Relaxed structures: Pnnm Zr2Se(100) on Pm-3m TbZn(110)

1 cell of Zr2Se(100) on 3 of TbZn(110), with [001] along [001]; the film is strained by −2.0% and −4.9% in the plane and +2.9% along its normal. The learned potential PET-MAD placed the film on the substrate, for up to three pairs of terminations. DFT then relaxed up to 6 Å on each side of the interface, with the rest of the substrate held and the rest of the film rigid, and the same atoms of each slab alone.

The interface (12 Se, 15 Tb, 15 Zn and 24 Zr atoms), relaxed in r2SCAN+rVV10:
66
Lattice="3.5462 0 0 0 15.0454 0 0 0 38.4" pbc="T T F"
Tb 3.544 5.01 6.935
Tb 3.544 10.025 6.935
Tb 3.544 15.04 6.935
Zn 1.771 2.501 6.998
Zn 1.771 7.516 6.998
Zn 1.771 12.531 6.998
Zn 1.777 0 9.384
Tb 0.002 2.504 9.441
Zn 1.777 5.015 9.384
Tb 0.002 7.519 9.441
Zn 1.777 10.03 9.384
Tb 0.002 12.535 9.441
Tb 0 0 11.935
Zn 1.773 2.508 11.935
Tb 0 5.015 11.935
Zn 1.773 7.523 11.935
Tb 0 10.03 11.935
Zn 1.773 12.538 11.935
Zn 1.773 4.924 14.218
Tb 3.546 7.564 14.343
Tb 3.546 2.436 14.394
Tb 3.545 12.535 14.512
Zn 1.772 10.035 14.699
Zn 1.772 15.035 14.674
Tb 3.545 5.087 16.509
Zn 1.772 7.627 16.67
Zn 1.772 2.376 16.786
Zn 1.771 12.534 17.12
Tb 3.544 14.984 17.15
Tb 3.545 10.08 17.292
Se 1.772 4.904 18.666
Zr 3.545 2.835 19.137
Se 1.771 8.656 19.187
Zr 3.545 6.62 19.845
Zr 1.771 12.4 20.157
Zr 3.544 14.851 20.357
Zr 3.544 9.995 20.788
Se 1.771 1.827 20.887
Zr 1.771 4.602 21.405
Zr 1.771 7.953 22.127
Se 1.771 10.748 22.676
Zr 3.544 2.451 22.878
Zr 1.771 14.978 22.887
Zr 3.544 12.672 23.239
Zr 3.544 6.001 23.689
Se 1.771 4.072 24.175
Zr 3.544 9.427 24.301
Se 3.544 0.031 24.915
Se 1.772 7.56 25.051
Zr 1.772 1.9 25.661
Se 3.543 11.583 25.819
Zr 1.769 13.522 26.314
Zr 1.771 5.168 26.678
Zr 3.543 7.512 27.094
Zr 1.769 10.023 27.145
Se 3.544 3.218 27.249
Zr 3.545 0.457 27.854
Zr 3.543 12.202 28.593
Zr 1.771 2.544 29.178
Se 3.542 9.403 29.18
Zr 3.541 5.037 29.407
Zr 1.766 7.362 29.595
Zr 1.769 14.219 30.123
Zr 1.771 10.84 30.585
Se 3.543 1.172 30.704
Se 3.543 12.641 31.511

The strained slab of Pnnm Zr2Se(100) alone (12 Se and 24 Zr atoms), relaxed in r2SCAN+rVV10:
36
Lattice="3.5462 0 0 0 15.0454 0 0 0 26.88" pbc="T T F"
Se 1.772 5.055 6.928
Se 1.772 8.657 7.697
Zr 3.545 3.221 7.83
Zr 3.545 6.663 8.308
Zr 3.545 14.881 8.76
Zr 1.772 12.508 8.965
Se 1.772 1.848 9.295
Zr 3.545 10.043 9.25
Zr 1.772 4.64 9.831
Zr 1.772 7.974 10.578
Se 1.772 10.734 11.181
Zr 3.545 2.478 11.302
Zr 1.772 15.006 11.319
Zr 3.545 12.682 11.73
Zr 3.545 5.995 12.108
Se 1.772 4.064 12.612
Zr 3.545 9.421 12.755
Se 3.545 0.025 13.369
Se 1.772 7.554 13.505
Zr 1.773 1.894 14.115
Se 3.543 11.577 14.273
Zr 1.77 13.516 14.768
Zr 1.772 5.162 15.132
Zr 3.544 7.506 15.548
Zr 1.77 10.017 15.599
Se 3.545 3.212 15.703
Zr 3.545 0.451 16.308
Zr 3.544 12.196 17.047
Zr 1.772 2.538 17.632
Se 3.543 9.397 17.634
Zr 3.541 5.031 17.861
Zr 1.767 7.357 18.049
Zr 1.77 14.213 18.577
Zr 1.771 10.834 19.039
Se 3.543 1.166 19.158
Se 3.544 12.635 19.965
